Relaxed structures: amorphous La50Hf40Pb10 oxide

A learned potential made each cell by melting and quenching, and DFT then relaxed it at 0 K.

A cell of the glass, with its volume free (Hf15La18O61Pb4), relaxed in r2SCAN+rVV10:
98
Lattice="11.3788 0 0 0 11.3788 0 0 0 11.3788" pbc="T T T"
Hf 0.683 1.335 0.089
Hf 8.539 1.444 0.23
La 1.282 8.839 0.202
O 10.236 0.054 0.295
Hf 4.379 2.185 0.437
O 10.459 7.669 0.445
La 9.415 4.726 0.553
O 6.459 1.652 0.72
Hf 6.833 7.105 0.657
Hf 9.288 9.597 0.789
O 3.611 8.772 0.952
La 5.372 10.418 1.085
Pb 2.069 5.274 1.353
O 7.444 5.453 1.564
O 8.094 11.183 1.612
O 7.837 8.537 1.679
O 9.235 2.508 1.902
O 4.169 0.779 1.985
O 1.016 0.976 1.966
O 4.17 3.489 1.959
O 1.626 7.407 2.094
O 10.669 9.516 2.221
O 5.502 7.278 2.298
O 10.28 5.059 2.697
La 5.686 5.064 3.03
Hf 3.459 8.039 3.042
La 10.463 0.306 3.126
La 6.835 1.549 3.164
O 3.322 5.837 3.235
La 10.959 7.274 3.167
La 2.665 1.968 3.366
O 4.849 9.558 3.392
Hf 9.692 3.483 3.849
La 7.009 8.542 3.981
O 2.117 9.245 4.024
O 0.039 2.429 4.117
O 7.518 3.783 4.061
O 8.893 1.555 4.422
O 6.924 11 4.579
O 4.905 1.79 4.752
O 0.801 5.981 4.834
O 9.254 7.897 4.802
O 6.472 6.446 4.934
O 3.743 7.406 5.127
O 2.298 0.486 5.171
Hf 2.683 5.606 5.197
O 10.818 10.413 5.213
O 2.694 3.547 5.299
La 4.699 10.693 5.466
O 9.787 4.34 5.703
Hf 1.416 10.112 5.665
La 7.569 4.878 6.211
O 4.7 4.974 6.21
Hf 4.486 2.964 6.295
O 5.994 8.828 6.255
Hf 9.982 8.831 6.328
La 7.981 0.762 6.379
La 0.638 1.991 6.393
Hf 5.164 7.043 6.575
O 0.572 8.377 6.613
O 6.444 2.805 7.031
La 11.246 5.704 7.003
O 2.955 9.588 6.991
O 2.187 6.167 7.203
O 8.805 10.093 7.322
O 9.93 1.435 7.5
O 0.922 11.28 7.53
O 6.783 6.669 7.728
O 5.838 11.189 7.686
O 3.49 2.156 7.8
O 9.603 7.382 7.754
O 0.619 3.664 7.966
Hf 2.154 8.043 8.058
O 4.216 7.397 8.435
La 7.009 9.04 8.514
Pb 9.695 3.416 8.801
La 2.972 11.324 8.846
La 10.363 11.116 9.052
La 6.185 1.584 9.212
Pb 2.612 4.039 9.244
O 0.49 8.078 9.302
Pb 6.519 4.947 9.571
O 2.866 9.106 9.714
O 8.148 0.53 9.813
O 10.581 5.402 9.85
Hf 10.014 7.309 9.826
O 9.116 9.236 10.118
O 4.878 3.287 10.208
O 1.167 11.161 10.389
O 8.144 6.575 10.539
Hf 4.129 7.668 10.526
O 4.555 0.42 10.576
O 10.54 2.337 10.58
O 8.053 3.254 10.645
O 5.957 8.705 10.75
O 2.501 6.569 10.937
O 5.315 6.098 11.047
O 2.363 2.386 11.074

A cell of the glass, with its volume free (Hf15La20O64Pb4), relaxed in r2SCAN+rVV10:
103
Lattice="11.6503 0 0 0 11.6503 0 0 0 11.6503" pbc="T T T"
La 4.327 6.846 0.106
O 0.536 6.431 0.162
La 10.039 9.9 0.342
O 3.364 2.044 0.399
La 1.606 4.094 0.464
O 8.969 0.194 0.768
La 8.503 4.778 0.774
O 5.857 0.087 0.9
La 11.077 1.356 1.016
O 7.092 2.92 1.041
O 5.009 8.743 1.137
La 4.974 3.615 1.33
Hf 3.948 0.472 1.581
O 1.091 9.023 1.822
La 7.174 8.761 2.011
Hf 0.288 7.179 2.07
O 10.464 5.412 2.23
O 9.873 8.271 2.243
O 0.409 3.195 2.34
O 4.653 5.861 2.305
O 1.812 0.946 2.394
O 10.997 11.048 2.509
La 7.501 1.081 2.625
O 9.427 2.499 2.621
O 2.927 3.561 2.616
O 7.671 6.363 2.579
O 2.055 6.492 2.668
O 3.353 10.696 2.93
O 5.025 1.606 3.039
Hf 1.247 10.777 3.168
La 3.698 8.474 3.362
Hf 10.531 3.715 3.546
Hf 9.396 6.623 3.601
O 7.784 10.511 3.578
Hf 3.266 5.199 3.79
Hf 1.708 2.379 3.865
O 5.916 8.379 3.9
O 11.36 7.054 4.023
Pb 9.888 9.949 4.267
O 4.983 4.202 4.502
O 9.211 4.856 4.624
O 1.653 9.369 4.574
O 7.204 2.184 4.713
La 6.264 6.236 4.698
O 0.953 0.3 4.895
O 11.488 2.565 4.925
O 1.797 4.353 4.884
O 8.439 7.824 4.891
Hf 5.238 2.251 5.024
O 3.949 6.681 5.048
O 3.117 2.043 5.321
Pb 1.156 7.463 5.607
La 6.425 9.982 5.607
O 4.272 9.34 5.959
O 5.213 0.444 6.183
La 2.843 11.107 6.37
O 9.327 1.076 6.532
Hf 11.457 1.093 6.487
O 10.737 8.152 6.501
La 8.242 3.272 6.589
Hf 8.684 7.751 6.923
O 5.904 2.934 7.039
O 6.565 7.586 7
La 2.239 3.55 7.111
O 8.303 9.803 7.075
Pb 10.951 5.372 7.228
O 8.694 5.719 7.181
La 4.005 7.66 7.539
O 10.946 10.867 7.5
O 1.451 1.04 7.591
O 11.206 2.858 7.592
O 1.847 9.286 7.731
O 3.618 5.346 7.868
Hf 9.001 11.479 7.996
Hf 5.356 1.203 8.18
Hf 11.595 8.983 8.171
O 3.633 2.462 8.517
O 0.47 6.986 8.545
O 7.073 0.143 8.721
O 9.514 7.858 8.815
O 4.126 11.376 8.771
O 8.517 3.015 8.871
La 5.099 4.268 9.264
Hf 10.45 2.847 9.533
O 10.753 4.881 9.49
O 9.84 0.749 9.592
O 5.042 8.041 9.761
La 7.442 7.389 9.927
La 2.344 0.961 10.043
O 5.732 2.185 9.95
Hf 10.936 6.766 10.214
O 11.349 8.877 10.249
O 0.63 2.552 10.632
La 5.42 10.293 10.688
La 7.763 1.524 10.798
O 6.371 5.627 11.113
O 3.598 4.715 11.174
O 9.235 6.711 11.287
O 7.621 9.263 11.267
Pb 1.805 9.386 11.301
O 9.675 2.976 11.427
O 0.559 11.204 11.425
O 3.398 11.041 11.583

A cell of the glass, with its volume free (Hf15La18O61Pb4), relaxed in r2SCAN+rVV10:
98
Lattice="11.533 0 0 0 11.533 0 0 0 11.533" pbc="T T T"
O 8.377 11.448 0.158
La 11.188 6.84 0.326
La 10.645 3.309 0.359
O 6.342 1.915 0.469
Hf 7.502 6.306 0.501
O 11.058 0.612 0.842
O 6.143 4.846 0.857
O 9.211 5.296 0.939
O 2.357 0.685 1.131
O 3.195 9.268 1.061
O 5.765 10.321 1.097
O 3.713 3.056 1.477
O 0.449 5.16 1.524
O 3.25 5.926 1.657
O 9.429 9.757 1.878
Hf 9.254 0.441 1.975
O 9.021 2.41 2.001
Hf 2.089 4.155 2.055
O 0.67 2.75 2.44
Hf 0.845 0.814 2.522
O 7.569 6.871 2.46
La 6.734 2.534 2.608
O 1.153 10.177 2.556
La 3.912 11.138 2.641
O 0.029 7.662 2.673
La 2.421 7.877 2.696
Pb 7.09 9.192 2.772
O 7.684 0.154 3.229
Pb 9.216 5.414 3.203
La 5.127 5.452 3.238
Hf 10.974 9.471 3.185
O 10.652 0.135 3.48
O 4.793 7.568 3.644
O 5.201 1.099 3.848
O 2.693 4.478 3.944
O 7.207 4.526 3.925
O 2.251 0.732 4.044
O 3.194 9.458 4.318
O 7.523 2.177 4.971
O 11.154 9.359 5.136
O 6.082 9.849 5.065
Hf 6.761 0.265 5.226
Pb 9.837 1.652 5.438
La 3.657 2.19 5.367
Hf 4.627 8.481 5.495
O 5.091 4.276 5.57
Pb 8.084 7.386 5.668
La 1.726 10.485 5.809
La 1.483 5.141 5.912
Hf 7.209 3.889 6
O 8.604 5.332 6.114
O 3.33 6.819 6.153
O 8.519 11.475 6.311
O 1.484 2.955 6.358
O 5.986 7.173 6.526
O 5.453 0.943 6.562
O 2.718 0.698 7.031
O 3.76 9.502 7.017
O 8.693 2.962 7.236
O 11.207 0.535 7.322
Hf 4.693 5.537 7.268
La 10.179 9.623 7.296
O 8.824 7.675 7.735
O 0.862 9.373 7.746
O 6.344 4.469 7.824
O 0.287 5.77 7.779
Hf 1.144 1.698 7.925
O 2.871 4.838 7.991
La 9.518 4.959 8.422
La 2.418 7.856 8.383
La 4.465 11.382 8.4
La 9.037 1.176 8.73
O 0.083 3.099 8.866
O 4.694 6.711 8.938
La 6.889 7.736 9.043
O 6.752 1.082 9.347
O 9.377 10.388 9.345
Hf 1.182 4.775 9.391
O 2.043 1.118 9.714
O 3.263 9.443 9.88
O 6.07 9.894 9.874
O 7.651 5.74 10.017
O 9.027 2.982 10.148
O 4.392 3.316 10.139
La 6.715 3.461 10.137
O 10.944 5.203 10.299
O 1.895 6.475 10.319
O 4.348 0.3 10.878
La 4.056 5.526 11.043
Hf 6.425 0.191 11.111
La 1.582 10.647 11.087
Hf 3.266 2.114 11.231
O 1.848 3.687 11.152
O 8.537 8.02 11.214
O 11.338 9.171 11.215
Hf 9.449 9.742 11.213
Hf 4.728 9.185 11.274
O 5.675 7.451 11.459

A cell of the glass, with its volume free (Hf15La20O63Pb3), relaxed in r2SCAN+rVV10:
101
Lattice="11.6776 0 0 0 11.6776 0 0 0 11.6776" pbc="T T T"
O 5.576 3.264 0.141
O 2.782 0.319 0.268
O 0.775 6.1 0.261
O 10.098 0.698 0.35
O 0.391 10.328 0.638
O 8.554 3.252 0.671
O 6.993 10.018 0.682
La 0.606 1.308 0.812
La 9.459 10.08 0.899
La 5.081 0.58 0.989
O 5.334 7.307 1.003
O 10.204 7.888 1.067
Hf 2.337 10.266 1.476
La 6.733 4.95 1.556
La 2.957 6.933 1.636
O 4.369 10.158 1.901
Hf 5.899 8.879 1.996
O 8.959 5.523 2.209
La 8.737 1.619 2.272
O 11.011 2.426 2.488
Pb 3.127 3.284 2.636
O 1.868 8.755 2.722
O 1.585 11.653 2.817
Hf 9.594 7.277 2.872
O 7.76 8.441 2.896
O 9.65 11.139 2.949
O 4.307 1.213 3.029
O 6.86 2.965 3.136
O 6.915 0.081 3.369
O 3.155 5.415 3.361
O 6.334 5.668 3.81
O 11.295 7.044 3.94
O 5.206 8.252 3.879
La 0.292 10.027 4.058
O 1.496 3.058 4.228
Hf 5.834 1.627 4.344
Hf 8.237 10.468 4.284
O 9.739 8.999 4.394
Hf 11.224 2.375 4.457
O 9.21 2.201 4.621
La 1.084 5.464 4.723
O 4.25 3.006 4.761
O 8.776 6.614 4.78
Hf 6.884 7.417 4.779
La 8.209 4.303 4.876
La 2.629 0.978 4.975
O 0.129 0.631 5.229
O 10.891 4.139 5.436
La 4.545 5.192 5.435
O 4.879 0.222 5.633
O 7.034 9.295 5.615
O 2.241 10.359 5.666
La 4.44 9.609 5.809
Hf 10.273 7.635 5.901
O 8.626 11.417 5.89
O 2.759 6.469 5.974
O 6.645 2.44 6.085
O 6.336 6.423 6.405
O 11.494 9.144 6.387
O 11.563 6.337 6.722
La 8.73 1.75 7.122
O 8.755 4.368 7.201
O 9.009 7.66 7.415
La 0.463 11.268 7.418
O 2.066 1.433 7.516
La 1.732 7.877 7.526
Hf 10.764 4.66 7.662
La 8.319 9.85 7.705
Pb 5.253 1.441 7.757
O 11.091 2.635 7.805
O 3.85 8.913 7.952
O 9.984 11.593 8.116
O 6.965 0.065 8.524
O 0.99 4.584 8.52
La 7.61 5.984 8.614
Hf 1.156 2.577 8.888
O 6.174 3.231 9.132
O 0.975 9.621 9.083
O 5.237 5.938 9.298
O 10.097 5.5 9.394
O 6.797 8.868 9.415
O 8.971 2.213 9.585
O 3.027 3.429 9.623
O 2.013 6.951 9.614
Pb 2.838 11.169 9.773
O 0.356 0.896 9.869
Hf 10.023 0.608 10.015
La 4.526 8.041 9.998
Hf 4.731 4.253 10.215
O 8.995 10.518 10.298
Hf 6.841 10.681 10.35
Hf 1.738 5.127 10.456
O 4.884 10.642 10.61
Hf 7.414 2.815 10.728
O 7.599 4.995 10.823
O 0.528 3.447 10.938
La 0.481 8.364 10.972
O 7.071 0.905 11.366
O 3.488 5.344 11.494
La 10.121 4.898 11.632
O 2.688 8.804 11.669

A cell of the glass, with its volume free (Hf15La18O61Pb4), relaxed in r2SCAN+rVV10:
98
Lattice="11.3458 0 0 0 11.3458 0 0 0 11.3458" pbc="T T T"
O 7.583 1.191 0.329
O 9.076 5.14 0.446
La 7.264 9.815 0.543
Pb 0.565 3.169 0.594
O 2.925 10.955 0.604
Pb 1.035 9.937 0.735
La 6.669 5.816 1.091
La 2.287 6.335 1.173
O 5.795 8.032 1.168
O 2.843 4.028 1.323
O 0.048 6.877 1.338
Hf 5.861 1.625 1.415
O 8.767 7.682 1.501
O 5.412 10.928 1.465
Hf 9.23 1.125 1.647
O 9.24 10.445 1.613
O 6.35 3.533 2.082
Hf 9.806 5.883 2.153
O 9.38 3.063 2.431
O 3.37 8.794 2.367
Hf 3.616 11.038 2.581
O 10.964 1.082 2.831
O 4.338 1.569 2.835
O 7.475 1.266 2.93
Hf 9.253 8.985 3.094
O 11.263 9.544 3.084
O 5.497 6.317 3.191
Hf 5.269 8.374 3.163
O 7.207 9.25 3.203
La 3.927 3.948 3.409
O 8.101 5.436 3.382
O 11.072 4.99 3.506
O 2.646 6.098 3.645
Hf 11.094 2.918 3.809
Hf 7.73 3.226 3.754
O 10.056 7.327 3.92
O 2.005 11.125 3.877
O 1.69 3.067 4.067
La 1.296 7.926 4.15
O 4.754 10.255 4.123
Hf -0.001 11.12 4.39
O 9.331 10.384 4.734
O 6.245 4.173 4.822
La 6.893 11.107 4.804
Hf 6.677 6.12 4.944
O 9.484 3.682 4.969
O 5.797 7.925 5.135
Hf 10.174 5.713 5.31
O 11.183 1.588 5.443
O 7.48 1.965 5.477
O 3.812 3.816 5.757
O 0.53 6.608 5.935
O 8.403 6.567 5.925
O 0.546 9.9 5.973
Pb 2.956 10.504 5.997
O 2.925 8.261 6.056
La 2.202 2.252 6.311
La 2.819 5.791 6.259
Pb 9.821 9.435 6.868
La 9.304 2.434 6.971
La 5.791 3.131 6.991
O 6.981 10.121 7.037
O 5.882 5.947 7.098
O 4.428 1.279 7.157
O 10.147 4.933 7.203
La 5.167 8.493 7.347
O 1.495 4.174 7.42
O 9.538 0.076 7.864
O 1.788 0.717 8.041
O 7.829 3.97 7.978
La 8.239 6.096 8.205
O 3.385 6.745 8.374
La 1.599 8.34 8.431
O 7.407 1.564 8.679
O 3.467 9.683 8.727
Hf 7.558 10.94 8.746
Hf 0.187 4.732 8.759
O 4.297 3.899 8.917
O 10.831 6.649 9.119
O 10.443 3.119 9.185
Hf 5.025 5.811 9.226
La 3.877 0.691 9.28
La 0.019 0.668 9.392
O 5.804 7.697 9.418
O 0.138 9.688 9.655
O 8.523 9.518 9.901
O 5.892 10.638 9.858
O 6.827 5.193 10.095
La 8.172 3.142 10.289
O 1.438 4.787 10.432
O 1.999 2.138 10.491
Hf 3.36 3.654 10.744
La 10.234 7.987 10.823
O 2.065 8.143 10.924
La 4.238 8.968 10.944
O 4.24 5.669 11.088
O 4.826 2.29 11.171
O 10.245 1.538 11.344

A cell of the glass, with its volume free (Hf15La18O61Pb4), relaxed in r2SCAN+rVV10:
98
Lattice="11.5173 0 0 0 11.5173 0 0 0 11.5173" pbc="T T T"
O 2.828 6.968 0.022
La 9.667 3.855 0.202
O 5.868 7.128 0.175
O 8.436 8.329 0.299
O 3.717 0.845 0.716
O 2.358 3.226 0.686
La 4.702 3.241 0.888
O 4.981 9.501 0.966
O 1.683 10.35 0.973
O 10.627 1.887 1.106
O 8.733 11.167 1.125
La 1.528 5.274 1.338
O 7.765 5.298 1.265
Hf 4.234 7.317 1.411
La 1.285 1.38 1.51
O 6.472 1.551 1.497
Hf 6.682 10.986 1.618
Hf 7.376 7.383 1.715
Hf 3.558 10.676 1.799
O 0.197 7.408 1.906
O 10.495 5.025 1.973
O 3.824 5.4 1.986
Hf 9.504 0.881 2.408
O 8.653 2.734 2.727
O 3.282 8.658 2.716
O 7.224 9.258 2.741
O 5.696 7.066 2.907
O 5.104 11.22 3.029
Hf 8.591 4.732 3.072
O 4.735 2.797 3.203
O 8.752 6.879 3.176
La 1.009 9.282 3.207
O 2.309 11.391 3.355
O 7.817 0.337 3.476
Hf 6.667 2.119 3.473
O 10.736 11.21 3.49
Hf 10.942 6.423 3.559
O 1.189 5.534 3.87
O 0.915 2.126 4.034
O 6.916 4.156 4.013
La 4.612 5.126 4.278
La 5.173 8.997 4.363
La 8.87 9.604 4.423
O 10.897 8.173 4.486
O 9.957 4.901 4.614
La 3.627 1.355 4.759
Hf 0.408 0.481 5.168
O 5.997 1.644 5.351
O 3.979 7.141 5.433
La 1.011 3.89 5.61
O 3.35 3.63 5.712
O 0.937 10.07 5.67
O 4.525 10.762 5.849
Pb 8.077 6.077 5.972
Pb 8.587 2.642 6.222
O 6.361 8.106 6.191
O 7.561 10.591 6.179
O 10.428 1.116 6.281
O 9.07 8.375 6.443
O 1.812 1.046 6.452
O 5.887 5.261 6.494
Hf 6.023 0.247 6.909
Hf 4.868 6.968 7.206
La 2.733 10.423 7.346
O 8.978 4.57 7.432
La 11.099 8.629 7.479
Hf 7.535 9.042 7.614
La 4.924 3.488 7.669
O 4.31 1.063 7.807
O 7.074 1.862 7.819
O 0.056 6.37 7.838
O 0.344 3.528 7.859
O 3.592 8.237 8.21
O 3.94 5.493 8.315
O 6.178 10.376 8.409
O 0.541 10.606 8.494
La 11.122 1.312 8.636
Hf 10.533 4.827 8.702
O 6.42 7.563 8.705
O 9.013 9.011 9.053
La 2.098 6.439 9.325
O 9.145 0.278 9.553
O 9.792 3.05 9.613
O 0.76 8.296 9.791
O 3.078 10.474 9.849
La 3.256 1.327 9.957
Pb 7.587 1.747 9.981
Pb 6.949 5.786 10.047
O 4.804 3.012 10.071
O 9.207 5.825 10.09
La 5.105 9.187 10.113
O 1.036 0.816 10.547
Hf 1.062 10.222 10.493
O 0.217 5.235 10.608
Hf 8.822 10.199 10.731
O 6.813 10.742 11.076
La 10.575 7.439 11.278
O 10.726 9.875 11.272
